Relaxed structures from a DFT study of interstitial B at the 90° Shockley partial in Si (Fd-3m)

They can include metastable forms and reference structures, such as a clean host or a free molecule. Learned potentials proposed many of the starting structures, and made any amorphous part.

The defect in the dipole's cell (BSi576, charge -1), relaxed in r2SCAN:
577
Lattice="18.8433 -18.9121 -0.0004 21.0148 18.9121 -0.0003 0 0 15.3992" pbc="T T T"
Si 16.452 -12.995 0.032
Si 23.083 -12.994 0.044
Si 18.667 -12.207 0.032
Si 25.254 -12.16 0.042
Si 11.923 -9.865 0.021
Si 18.632 -9.847 -0.002
Si 25.219 -9.828 0
Si 7.476 -6.665 0.042
Si 9.705 -5.793 0.041
Si 30.716 3.307 0.023
Si 30.712 5.746 0.022
Si 32.939 6.644 0.027
Si 26.255 9.051 0.005
Si 28.496 9.846 0.025
Si 15.151 12.2 0.003
Si 21.753 12.211 0.023
Si 17.333 13.012 0.013
Si 23.97 12.996 0.037
Si 17.233 15.364 0.043
Si 21.011 -16.154 0.085
Si 16.546 -15.356 0.062
Si 9.696 -3.375 0.063
Si 5.07 -2.75 0.095
Si 37.913 -0.391 0.128
Si 35.63 0.395 0.136
Si 35.344 2.756 0.059
Si 8.65 2.9 0.128
Si 4.343 3.566 0.094
Si 23.873 15.356 0.071
Si 19.412 16.166 0.061
Si 4.747 -0.393 0.245
Si 2.492 0.402 0.165
Si 9.098 0.622 0.526
B 30.754 -0.267 1.199
Si 11.363 0.633 1.428
Si 28.867 -0.556 1.744
Si 15.736 -0.395 1.709
Si 13.145 -3.476 1.827
Si 15.444 -2.742 1.832
Si 22.349 -0.386 1.835
Si 17.994 0.397 1.787
Si 24.586 0.409 1.836
Si 18.28 2.746 1.833
Si 11.777 2.915 1.789
Si 13.991 3.601 1.812
Si 15.286 -9.848 1.923
Si 21.943 -9.846 1.925
Si 28.519 -9.791 1.879
Si 17.517 -9.061 1.918
Si 10.811 -9.035 1.948
Si 24.138 -9.039 1.921
Si 30.73 -6.784 1.882
Si 17.549 -6.697 1.884
Si 24.153 -6.696 1.892
Si 13.081 -5.858 1.878
Si 19.78 -5.905 1.885
Si 26.357 -5.926 1.877
Si 32.879 -5.897 1.907
Si 26.412 -3.589 1.861
Si 19.882 -3.546 1.856
Si 32.789 -3.534 1.921
Si 28.625 -2.896 1.853
Si 22.112 -2.741 1.864
Si 24.949 2.75 1.872
Si 27.255 3.479 1.882
Si 20.516 3.55 1.856
Si 14.053 5.941 1.851
Si 20.628 5.91 1.88
Si 27.331 5.857 1.908
Si 29.597 6.603 1.944
Si 16.257 6.713 1.867
Si 22.863 6.699 1.895
Si 9.688 6.805 1.869
Si 29.61 9.014 1.948
Si 16.275 9.059 1.893
Si 22.898 9.062 1.919
Si 11.904 9.814 1.878
Si 25.131 9.843 1.933
Si 18.474 9.86 1.908
Si 18.435 12.215 1.933
Si 20.636 13.005 1.948
Si 17.693 -16.144 1.99
Si 19.892 -15.352 1.999
Si 13.077 -13.032 1.959
Si 19.786 -12.996 1.962
Si 15.307 -12.221 1.951
Si 21.983 -12.2 1.962
Si 10.825 -6.628 1.954
Si 6.32 -5.892 1.971
Si 6.249 -3.518 2.006
Si 8.469 -2.651 2.022
Si 34.96 -2.744 1.965
Si 39.01 0.407 2.039
Si 31.918 2.646 2.01
Si 5.445 2.769 2.028
Si 34.157 3.505 1.98
Si 7.571 3.664 2.04
Si 7.51 5.995 1.973
Si 25.108 12.214 1.958
Si 20.532 15.361 1.978
Si 22.731 16.15 1.998
Si 1.409 -0.401 2.071
Si 34.506 -0.414 2.066
Si 5.821 0.422 2.19
Si 8.096 -0.311 2.382
Si 32.181 0.3 2.401
Si 12.373 -0.303 3.425
Si 14.664 0.408 3.608
Si 12.023 -2.646 3.743
Si 19.059 -0.399 3.729
Si 25.661 -0.396 3.744
Si 27.917 0.321 3.699
Si 14.995 2.752 3.73
Si 10.775 3.764 3.74
Si 18.634 -9.845 3.847
Si 25.225 -9.821 3.85
Si 14.164 -9.053 3.844
Si 20.848 -9.051 3.845
Si 27.421 -9.043 3.808
Si 14.192 -6.672 3.809
Si 20.876 -6.693 3.814
Si 27.42 -6.723 3.803
Si 29.639 -6.043 3.799
Si 16.445 -5.904 3.804
Si 23.088 -5.89 3.815
Si 29.637 -3.738 3.788
Si 16.543 -3.541 3.766
Si 23.184 -3.535 3.79
Si 18.802 -2.752 3.778
Si 25.403 -2.747 3.785
Si 21.306 0.41 3.765
Si 28.361 2.659 3.814
Si 21.598 2.76 3.784
Si 17.217 3.543 3.759
Si 23.861 3.549 3.802
Si 17.322 5.901 3.788
Si 23.967 5.911 3.821
Si 10.78 6.069 3.782
Si 12.999 6.747 3.781
Si 19.538 6.701 3.806
Si 26.224 6.672 3.837
Si 13 9.068 3.802
Si 19.569 9.06 3.829
Si 15.188 9.867 3.809
Si 21.786 9.85 3.845
Si 15.146 12.211 3.824
Si 21.015 -16.151 3.928
Si 16.55 -15.353 3.907
Si 16.453 -12.993 3.879
Si 23.087 -12.99 3.892
Si 18.669 -12.205 3.88
Si 25.258 -12.155 3.891
Si 11.925 -9.857 3.873
Si 7.476 -6.664 3.891
Si 9.705 -5.792 3.89
Si 9.696 -3.375 3.912
Si 5.072 -2.751 3.94
Si 31.76 -2.846 3.928
Si 35.35 2.755 3.908
Si 30.708 3.37 3.912
Si 4.346 3.569 3.94
Si 30.707 5.786 3.892
Si 32.941 6.654 3.885
Si 26.254 9.052 3.857
Si 28.495 9.848 3.873
Si 21.754 12.21 3.868
Si 17.332 13.012 3.857
Si 23.971 12.995 3.885
Si 17.227 15.364 3.886
Si 23.876 15.355 3.915
Si 19.409 16.164 3.9
Si 37.923 -0.391 3.952
Si 2.502 0.404 3.993
Si 35.645 0.392 3.961
Si 8.65 2.9 3.978
Si 4.753 -0.393 4.083
Si 31.312 -0.585 4.424
Si 9.096 0.622 4.376
Si 11.36 0.633 5.278
Si 29.08 -0.599 5.472
Si 15.735 -0.394 5.562
Si 17.994 0.398 5.644
Si 11.776 2.914 5.639
Si 28.52 -9.789 5.73
Si 30.735 -6.773 5.731
Si 17.557 -6.691 5.734
Si 24.164 -6.689 5.742
Si 13.081 -5.855 5.729
Si 19.788 -5.899 5.736
Si 26.368 -5.916 5.727
Si 26.43 -3.577 5.711
Si 13.144 -3.474 5.678
Si 19.895 -3.539 5.707
Si 28.647 -2.89 5.701
Si 15.442 -2.74 5.683
Si 22.13 -2.734 5.716
Si 22.395 -0.383 5.687
Si 24.651 0.406 5.694
Si 18.28 2.747 5.684
Si 24.965 2.752 5.726
Si 27.269 3.484 5.749
Si 13.989 3.602 5.662
Si 20.517 3.551 5.71
Si 14.052 5.941 5.701
Si 20.628 5.911 5.73
Si 16.255 6.717 5.71
Si 22.863 6.699 5.748
Si 9.687 6.806 5.719
Si 16.274 9.064 5.731
Si 11.903 9.822 5.727
Si 17.706 -16.14 5.832
Si 19.9 -15.347 5.844
Si 13.096 -13.016 5.81
Si 19.792 -12.991 5.809
Si 15.322 -12.208 5.801
Si 21.988 -12.195 5.81
Si 15.295 -9.838 5.772
Si 21.948 -9.841 5.774
Si 17.526 -9.053 5.768
Si 10.812 -9.028 5.8
Si 24.143 -9.033 5.771
Si 10.825 -6.623 5.804
Si 32.919 -5.973 5.777
Si 6.32 -5.891 5.82
Si 32.865 -3.646 5.814
Si 34.997 -2.757 5.831
Si 34.187 3.526 5.83
Si 27.334 5.862 5.766
Si 7.51 5.997 5.822
Si 29.594 6.63 5.807
Si 29.607 9.032 5.803
Si 22.897 9.062 5.769
Si 25.131 9.842 5.785
Si 18.476 9.858 5.753
Si 18.438 12.211 5.776
Si 25.108 12.214 5.808
Si 20.639 13.003 5.793
Si 20.537 15.359 5.818
Si 22.736 16.15 5.84
Si 6.248 -3.517 5.854
Si 8.467 -2.65 5.871
Si 1.433 -0.399 5.899
Si 34.67 -0.403 5.95
Si 39.049 0.413 5.854
Si 31.968 2.659 5.853
Si 5.443 2.77 5.876
Si 7.57 3.665 5.889
Si 5.816 0.422 6.037
Si 8.092 -0.312 6.231
Si 32.409 0.333 6.186
Si 12.367 -0.303 7.275
Si 28.14 0.28 7.534
Si 14.658 0.409 7.457
Si 29.66 -3.72 7.643
Si 16.546 -3.537 7.614
Si 23.211 -3.522 7.64
Si 18.806 -2.748 7.625
Si 25.435 -2.726 7.635
Si 12.02 -2.646 7.593
Si 19.077 -0.396 7.577
Si 25.802 -0.386 7.573
Si 21.335 0.408 7.613
Si 14.993 2.753 7.58
Si 21.606 2.76 7.634
Si 17.214 3.547 7.606
Si 10.773 3.762 7.589
Si 17.32 5.904 7.634
Si 10.78 6.068 7.631
Si 12.997 6.748 7.63
Si 16.47 -12.981 7.728
Si 23.088 -12.988 7.742
Si 18.682 -12.195 7.729
Si 25.259 -12.152 7.741
Si 11.932 -9.848 7.722
Si 18.644 -9.835 7.696
Si 25.229 -9.817 7.7
Si 14.17 -9.046 7.693
Si 20.858 -9.042 7.695
Si 27.424 -9.036 7.659
Si 7.473 -6.657 7.743
Si 14.196 -6.666 7.658
Si 20.888 -6.684 7.664
Si 27.428 -6.714 7.654
Si 29.645 -6.028 7.651
Si 16.449 -5.9 7.653
Si 23.102 -5.878 7.664
Si 9.703 -5.789 7.741
Si 28.414 2.646 7.655
Si 30.745 3.39 7.746
Si 23.87 3.545 7.654
Si 30.725 5.799 7.734
Si 23.969 5.908 7.673
Si 19.536 6.703 7.654
Si 26.226 6.669 7.694
Si 32.956 6.667 7.732
Si 13 9.07 7.651
Si 19.569 9.061 7.677
Si 26.254 9.051 7.711
Si 15.201 9.836 7.668
Si 21.785 9.852 7.694
Si 28.492 9.857 7.728
Si 15.175 12.166 7.693
Si 21.754 12.212 7.717
Si 17.35 12.997 7.709
Si 23.97 12.997 7.734
Si 17.262 15.347 7.739
Si 21.015 -16.15 7.778
Si 16.578 -15.34 7.754
Si 9.693 -3.373 7.763
Si 31.806 -2.877 7.751
Si 5.071 -2.75 7.789
Si 38.039 -0.387 7.792
Si 2.498 0.404 7.843
Si 35.824 0.423 7.794
Si 35.389 2.766 7.753
Si 8.648 2.899 7.827
Si 4.346 3.571 7.79
Si 23.875 15.357 7.764
Si 19.438 16.159 7.752
Si 4.749 -0.393 7.932
Si 31.405 -0.59 8.094
Si 9.089 0.62 8.227
Si 11.355 0.631 9.129
Si 29.248 -0.573 9.448
Si 15.733 -0.393 9.406
Si 13.144 -3.473 9.527
Si 15.442 -2.74 9.531
Si 22.445 -0.386 9.525
Si 17.991 0.401 9.482
Si 24.728 0.391 9.527
Si 18.278 2.751 9.531
Si 11.774 2.913 9.489
Si 13.987 3.601 9.512
Si 14.051 5.94 9.55
Si 15.335 -12.198 9.649
Si 15.302 -9.83 9.621
Si 21.954 -9.835 9.624
Si 28.521 -9.791 9.578
Si 10.814 -9.027 9.649
Si 17.531 -9.048 9.616
Si 24.149 -9.024 9.62
Si 30.736 -6.771 9.581
Si 17.56 -6.686 9.582
Si 24.175 -6.677 9.592
Si 32.927 -5.986 9.62
Si 13.082 -5.854 9.578
Si 19.792 -5.895 9.582
Si 26.38 -5.893 9.577
Si 19.898 -3.536 9.552
Si 26.462 -3.548 9.565
Si 28.688 -2.854 9.565
Si 22.135 -2.732 9.557
Si 24.986 2.741 9.571
Si 27.292 3.454 9.591
Si 20.516 3.554 9.555
Si 27.346 5.842 9.612
Si 20.626 5.913 9.579
Si 29.6 6.629 9.649
Si 16.258 6.705 9.566
Si 22.861 6.702 9.596
Si 9.687 6.805 9.568
Si 16.283 9.046 9.591
Si 22.895 9.065 9.619
Si 11.903 9.823 9.576
Si 25.128 9.847 9.635
Si 18.479 9.853 9.607
Si 18.448 12.205 9.632
Si 20.645 13.001 9.647
Si 17.713 -16.137 9.688
Si 19.906 -15.343 9.698
Si 13.113 -13.004 9.656
Si 19.796 -12.987 9.661
Si 21.992 -12.191 9.661
Si 10.825 -6.622 9.654
Si 6.317 -5.888 9.674
Si 32.876 -3.663 9.654
Si 6.244 -3.515 9.707
Si 35.011 -2.767 9.662
Si 8.464 -2.65 9.723
Si 34.816 -0.401 9.716
Si 39.077 0.419 9.731
Si 32.011 2.665 9.661
Si 5.44 2.769 9.728
Si 34.214 3.541 9.67
Si 7.568 3.663 9.739
Si 7.509 5.995 9.672
Si 29.609 9.032 9.65
Si 25.104 12.218 9.659
Si 20.549 15.357 9.675
Si 22.744 16.151 9.696
Si 1.451 -0.397 9.767
Si 32.623 0.362 9.755
Si 5.805 0.421 9.892
Si 8.085 -0.311 10.084
Si 12.369 -0.303 11.125
Si 14.66 0.408 11.305
Si 12.021 -2.646 11.443
Si 19.073 -0.396 11.409
Si 28.169 0.269 11.423
Si 21.327 0.408 11.43
Si 14.993 2.753 11.429
Si 10.773 3.762 11.439
Si 18.642 -9.837 11.546
Si 25.227 -9.819 11.549
Si 14.17 -9.047 11.542
Si 20.854 -9.044 11.544
Si 27.423 -9.037 11.506
Si 14.196 -6.667 11.507
Si 20.883 -6.686 11.511
Si 27.427 -6.716 11.501
Si 29.645 -6.025 11.503
Si 16.449 -5.9 11.501
Si 23.096 -5.881 11.511
Si 29.67 -3.716 11.501
Si 16.547 -3.537 11.462
Si 23.2 -3.523 11.484
Si 31.807 -2.833 11.548
Si 18.806 -2.748 11.47
Si 25.418 -2.722 11.479
Si 31.399 -0.518 11.466
Si 25.801 -0.382 11.468
Si 28.423 2.639 11.521
Si 21.605 2.76 11.475
Si 17.215 3.545 11.459
Si 23.87 3.544 11.489
Si 17.32 5.903 11.492
Si 23.97 5.907 11.516
Si 10.779 6.067 11.48
Si 12.997 6.747 11.48
Si 19.536 6.702 11.507
Si 26.227 6.668 11.531
Si 13 9.068 11.499
Si 19.569 9.06 11.533
Si 15.202 9.83 11.519
Si 21.785 9.852 11.547
Si 15.176 12.159 11.538
Si 21.012 -16.151 11.635
Si 16.573 -15.342 11.608
Si 16.468 -12.983 11.579
Si 23.086 -12.99 11.593
Si 18.68 -12.197 11.58
Si 25.258 -12.153 11.591
Si 11.932 -9.85 11.57
Si 7.474 -6.661 11.594
Si 9.703 -5.791 11.591
Si 9.694 -3.374 11.613
Si 5.07 -2.749 11.646
Si 35.383 2.764 11.604
Si 30.751 3.375 11.564
Si 4.344 3.569 11.643
Si 30.73 5.787 11.567
Si 32.958 6.665 11.576
Si 26.255 9.05 11.555
Si 28.494 9.851 11.578
Si 21.753 12.212 11.574
Si 17.349 12.997 11.558
Si 23.969 12.998 11.588
Si 17.262 15.347 11.583
Si 23.874 15.358 11.622
Si 19.437 16.16 11.602
Si 38.028 -0.387 11.657
Si 2.491 0.404 11.717
Si 35.808 0.416 11.657
Si 8.647 2.899 11.677
Si 4.745 -0.392 11.796
Si 9.09 0.62 12.077
Si 11.357 0.631 12.978
Si 15.738 -0.395 13.254
Si 17.998 0.397 13.327
Si 24.621 0.405 13.344
Si 32.496 0.355 13.319
Si 11.775 2.914 13.338
Si 28.518 -9.791 13.427
Si 30.732 -6.777 13.428
Si 17.556 -6.691 13.432
Si 24.144 -6.708 13.441
Si 13.081 -5.857 13.428
Si 19.786 -5.899 13.431
Si 26.344 -5.943 13.424
Si 32.872 -3.661 13.448
Si 26.378 -3.614 13.405
Si 13.145 -3.475 13.376
Si 19.891 -3.54 13.4
Si 28.582 -2.952 13.412
Si 15.444 -2.741 13.38
Si 22.124 -2.735 13.404
Si 22.375 -0.383 13.364
Si 18.281 2.747 13.381
Si 24.962 2.746 13.416
Si 27.269 3.473 13.424
Si 13.989 3.601 13.362
Si 20.518 3.55 13.401
Si 14.052 5.94 13.4
Si 20.629 5.91 13.429
Si 16.256 6.713 13.421
Si 22.863 6.699 13.443
Si 9.686 6.805 13.417
Si 11.902 9.819 13.425
Si 17.697 -16.143 13.545
Si 13.101 -13.011 13.505
Si 19.786 -12.997 13.513
Si 15.325 -12.205 13.499
Si 21.982 -12.203 13.512
Si 21.94 -9.85 13.474
Si 15.296 -9.837 13.471
Si 17.526 -9.053 13.467
Si 10.812 -9.033 13.498
Si 24.133 -9.047 13.47
Si 10.825 -6.627 13.503
Si 32.92 -5.985 13.455
Si 6.319 -5.89 13.524
Si 35.001 -2.767 13.502
Si 29.004 -0.667 13.45
Si 34.706 -0.412 13.542
Si 31.981 2.664 13.488
Si 34.192 3.534 13.519
Si 27.336 5.852 13.454
Si 7.509 5.995 13.522
Si 29.601 6.606 13.493
Si 29.611 9.017 13.499
Si 16.276 9.059 13.451
Si 22.897 9.062 13.469
Si 25.13 9.843 13.482
Si 18.475 9.858 13.461
Si 18.438 12.212 13.488
Si 25.107 12.215 13.509
Si 20.637 13.005 13.502
Si 20.535 15.361 13.533
Si 19.894 -15.352 13.552
Si 6.247 -3.517 13.558
Si 8.467 -2.65 13.573
Si 1.419 -0.399 13.636
Si 39.027 0.409 13.614
Si 5.442 2.769 13.579
Si 7.569 3.663 13.59
Si 22.734 16.152 13.553
Si 5.813 0.422 13.745
Si 8.091 -0.311 13.936
Si 31.03 -0.668 14.731
Si 12.374 -0.304 14.973
Si 27.824 0.294 15.247
Si 14.666 0.407 15.154
Si 29.605 -3.769 15.335
Si 16.543 -3.542 15.313
Si 23.171 -3.542 15.34
Si 31.725 -2.873 15.312
Si 18.802 -2.752 15.322
Si 25.384 -2.758 15.333
Si 12.023 -2.647 15.292
Si 19.061 -0.399 15.267
Si 25.591 -0.404 15.295
Si 21.308 0.409 15.292
Si 14.995 2.752 15.279
Si 21.599 2.759 15.328
Si 17.217 3.543 15.308
Si 23.861 3.547 15.341
Si 10.775 3.764 15.289
Si 17.322 5.9 15.34
Si 10.78 6.07 15.33
Si 12.999 6.748 15.33
Si 12.999 9.068 15.35
Si 14.162 -9.057 15.392
Si 20.845 -9.055 15.395
Si 27.414 -9.053 15.357
Si 14.192 -6.674 15.357
Si 20.87 -6.697 15.363
Si 27.407 -6.736 15.35
Si 29.627 -6.068 15.357
Si 16.445 -5.906 15.352
Si 23.081 -5.896 15.363
Si 28.348 2.625 15.353
Si 23.968 5.909 15.367
Si 19.537 6.701 15.356
Si 26.225 6.671 15.38
Si 19.569 9.06 15.382
Si 15.19 9.859 15.377
Si 21.785 9.851 15.396
